Relaxed structures: Fm-3m Pt(100) on Fdd2 TiP2S6(100)

15 cells of Pt(100) on 1 of TiP2S6(100), with [035] along [010]; the film is strained by +4.4% and −3.8% in the plane and −0.8% along its normal. The learned potential PET-MAD placed the film on the substrate, for up to three pairs of terminations. DFT then relaxed up to 6 Å on each side of the interface, with the rest of the substrate held and the rest of the film rigid, and the same atoms of each slab alone.

The interface (P20Pt90S60Ti10), relaxed in r2SCAN+rVV10:
180
Lattice="11.07 0 0 -5.535 10.5319 0 0 0 44.8" pbc="T T F"
S 7.407 0.259 7.079
S 8.138 3.623 7.354
P 7.427 1.815 8.178
S 5.141 5.648 8.612
S 5.674 8.954 8.962
S -0.288 1.654 9.096
S 5.776 2.41 9.229
Ti 7.094 4.406 9.237
P 5.964 7.119 9.723
P 8.917 1.783 9.866
S -3.229 6.522 10.182
S 2.419 0.289 10.665
Ti 11.048 0.005 10.849
S 8.623 3.552 10.869
S 2.538 3.619 10.976
S 8.647 0.176 11.06
S 2.896 7.027 11.066
P 4.831 7.132 11.639
P 2.087 1.854 11.879
S 0.334 5.537 12.627
S 5.469 8.806 12.576
S 0.234 1.638 12.651
S 5.201 5.484 12.733
Ti 2.753 5.269 12.754
S 5.335 1.664 12.881
S 0.223 8.876 12.905
P 3.464 1.858 13.614
P 0.696 7.123 13.819
S 7.962 0.273 14.547
S 3.02 3.612 14.529
S 2.557 6.91 14.572
Ti 5.535 0.005 14.671
S 3.108 0.273 14.794
S 8.05 3.612 14.812
S -2.557 6.91 14.77
P -0.696 7.123 15.522
P 7.606 1.858 15.728
S -0.253 8.878 16.438
S 5.745 1.644 16.48
S 5.875 5.539 16.455
Ti -2.768 5.271 16.579
S -0.21 1.644 16.678
S -0.34 5.539 16.703
S 5.788 8.878 16.721
P 8.999 1.858 17.431
P 6.231 7.123 17.636
S 8.555 3.612 18.346
S 2.427 0.273 18.364
S -2.978 6.91 18.389
Ti 0 0.005 18.488
S 8.643 0.273 18.611
S 2.515 3.612 18.629
S 2.978 6.91 18.586
P 4.839 7.123 19.339
P 2.071 1.858 19.544
S 0.21 1.644 20.297
S 0.34 5.539 20.272
S 5.282 8.878 20.255
Ti 2.768 5.271 20.396
S 5.325 1.644 20.495
S 5.195 5.539 20.52
S 0.253 8.878 20.537
P 3.464 1.858 21.247
P 0.706 7.123 21.464
S 7.998 0.289 22.089
S 3.013 3.618 22.163
S 2.574 6.908 22.208
Ti 5.561 0.017 22.296
S 8.062 3.672 22.253
S -2.522 7.086 22.33
S 3.135 0.289 22.473
P 7.654 1.926 23.201
P -0.683 7.185 23.182
S 5.78 5.707 23.772
S 5.811 1.713 24.024
Ti 8.2 5.372 23.996
S -0.169 8.924 24.102
S 5.707 9.125 24.214
S -0.467 5.599 24.405
S -0.167 1.802 24.546
P 8.958 1.923 24.975
P 5.976 7.297 25
S 8.228 3.696 25.768
S -3.142 7.062 25.794
S 8.387 0.214 26.094
S 2.605 6.572 26.342
Ti -5.491 10.524 26.304
S 2.57 0.336 26.663
S 4.554 3.707 26.719
P 4.651 7.097 26.747
Pt 6.822 0.168 27.878
Pt 2.784 4.844 27.912
Pt 9.468 1.106 27.992
Pt 0.935 1.697 28.009
Pt 3.58 2.055 28.015
Pt 8.722 3.775 27.958
Pt -3.074 6.414 27.979
Pt 2.003 8.045 28.004
Pt 4.58 8.864 28.027
Pt -3.864 9.218 28.044
Pt -1.208 9.809 27.983
Pt 6.19 2.786 28.051
Pt 0.219 4.402 28.105
Pt 5.444 5.505 28.054
Pt -0.506 7.132 28.105
Pt 1.21 6.109 29.943
Pt 6.297 7.474 29.908
Pt 2.645 0.491 30.042
Pt 5.258 1.093 30.026
Pt 7.778 1.924 30.014
Pt -0.701 2.611 30
Pt 1.901 3.309 30.031
Pt 7.061 4.672 30.038
Pt -1.441 5.408 30.021
Pt 3.743 6.832 29.98
Pt -2.186 8.197 30.034
Pt 0.412 8.932 29.966
Pt 2.973 9.701 30.019
Pt 5.578 10.373 30.041
Pt 4.473 3.905 30.059
Pt 0.244 4.352 31.945
Pt 5.392 5.765 31.93
Pt -3.092 6.462 31.949
Pt 2.077 7.851 31.921
Pt 4.662 8.554 31.933
Pt -3.835 9.251 31.945
Pt 6.884 0.122 31.98
Pt 9.463 0.846 31.965
Pt 0.972 1.548 31.976
Pt 3.554 2.215 31.969
Pt 6.135 2.94 31.985
Pt 8.735 3.644 31.965
Pt 2.818 5.064 31.953
Pt -0.49 7.146 31.952
Pt -1.236 9.938 31.971
Pt 2.635 0.481 33.886
Pt 5.218 1.183 33.886
Pt 7.801 1.885 33.886
Pt -0.686 2.587 33.886
Pt 1.897 3.289 33.886
Pt 4.48 3.991 33.886
Pt 7.063 4.693 33.886
Pt -1.424 5.396 33.886
Pt 1.159 6.098 33.886
Pt 3.742 6.8 33.886
Pt 6.325 7.502 33.886
Pt -2.162 8.204 33.886
Pt 0.421 8.906 33.886
Pt 3.004 9.608 33.886
Pt 5.587 10.31 33.886
Pt 6.881 0.129 35.829
Pt 9.464 0.831 35.829
Pt 0.977 1.533 35.829
Pt 3.56 2.235 35.829
Pt 6.143 2.937 35.829
Pt 8.726 3.639 35.829
Pt 0.239 4.342 35.829
Pt 2.822 5.044 35.829
Pt 5.405 5.746 35.829
Pt -3.082 6.448 35.829
Pt -0.499 7.15 35.829
Pt 2.084 7.852 35.829
Pt 4.667 8.554 35.829
Pt -3.82 9.257 35.829
Pt -1.237 9.959 35.829
Pt 2.64 0.479 37.729
Pt 5.223 1.181 37.729
Pt 7.806 1.883 37.729
Pt -0.681 2.585 37.729
Pt 1.902 3.287 37.729
Pt 4.485 3.989 37.729
Pt 7.068 4.692 37.729
Pt -1.419 5.394 37.729
Pt 1.164 6.096 37.729
Pt 3.747 6.798 37.729
Pt 6.33 7.5 37.729
Pt -2.157 8.202 37.729
Pt 0.426 8.904 37.729
Pt 3.009 9.606 37.729
Pt 5.592 10.309 37.729

The strained slab of Fm-3m Pt(100) alone (Pt90), relaxed in r2SCAN+rVV10:
90
Lattice="11.07 0 0 -5.535 10.5319 0 0 0 23.04" pbc="T T F"
Pt 6.878 0.121 6.73
Pt 9.461 0.822 6.73
Pt 0.974 1.524 6.73
Pt 3.558 2.223 6.73
Pt 6.139 2.929 6.729
Pt 8.723 3.631 6.73
Pt 0.235 4.334 6.73
Pt 2.818 5.035 6.73
Pt 5.401 5.736 6.73
Pt -3.086 6.442 6.73
Pt -0.504 7.145 6.73
Pt 2.079 7.847 6.73
Pt 4.663 8.547 6.73
Pt -3.823 9.246 6.73
Pt -1.241 9.95 6.73
Pt 2.634 0.47 8.627
Pt 5.217 1.173 8.627
Pt 7.8 1.876 8.626
Pt -0.687 2.578 8.626
Pt 1.896 3.279 8.625
Pt 4.479 3.981 8.625
Pt 7.062 4.684 8.625
Pt -1.425 5.387 8.625
Pt 1.158 6.089 8.625
Pt 3.74 6.79 8.625
Pt 6.323 7.492 8.626
Pt -2.163 8.195 8.627
Pt 0.42 8.898 8.627
Pt 3.003 9.599 8.627
Pt 5.586 10.3 8.626
Pt 6.877 0.12 10.558
Pt 9.46 0.822 10.557
Pt 0.973 1.524 10.557
Pt 3.556 2.226 10.557
Pt 6.139 2.929 10.557
Pt 8.722 3.631 10.557
Pt 0.235 4.333 10.556
Pt 2.818 5.034 10.556
Pt 5.401 5.737 10.557
Pt -3.086 6.438 10.557
Pt -0.503 7.141 10.557
Pt 2.08 7.843 10.557
Pt 4.663 8.545 10.557
Pt -3.824 9.247 10.558
Pt -1.241 9.95 10.558
Pt 2.634 0.471 12.49
Pt 5.217 1.173 12.49
Pt 7.8 1.875 12.49
Pt -0.687 2.577 12.49
Pt 1.896 3.279 12.49
Pt 4.479 3.981 12.49
Pt 7.062 4.683 12.49
Pt -1.425 5.386 12.49
Pt 1.158 6.088 12.49
Pt 3.741 6.79 12.49
Pt 6.324 7.492 12.49
Pt -2.163 8.194 12.49
Pt 0.42 8.896 12.49
Pt 3.003 9.598 12.49
Pt 5.586 10.3 12.49
Pt 6.879 0.119 14.433
Pt 9.462 0.821 14.433
Pt 0.975 1.523 14.433
Pt 3.558 2.225 14.433
Pt 6.141 2.927 14.433
Pt 8.724 3.63 14.433
Pt 0.237 4.332 14.433
Pt 2.82 5.034 14.433
Pt 5.403 5.736 14.433
Pt -3.084 6.438 14.433
Pt -0.501 7.14 14.433
Pt 2.082 7.842 14.433
Pt 4.665 8.544 14.433
Pt -3.822 9.246 14.433
Pt -1.239 9.949 14.433
Pt 2.638 0.469 16.332
Pt 5.221 1.171 16.332
Pt 7.804 1.873 16.332
Pt -0.683 2.575 16.332
Pt 1.9 3.277 16.332
Pt 4.483 3.979 16.332
Pt 7.066 4.682 16.332
Pt -1.421 5.384 16.332
Pt 1.162 6.086 16.332
Pt 3.745 6.788 16.332
Pt 6.328 7.49 16.332
Pt -2.159 8.192 16.332
Pt 0.424 8.894 16.332
Pt 3.007 9.596 16.332
Pt 5.59 10.299 16.332
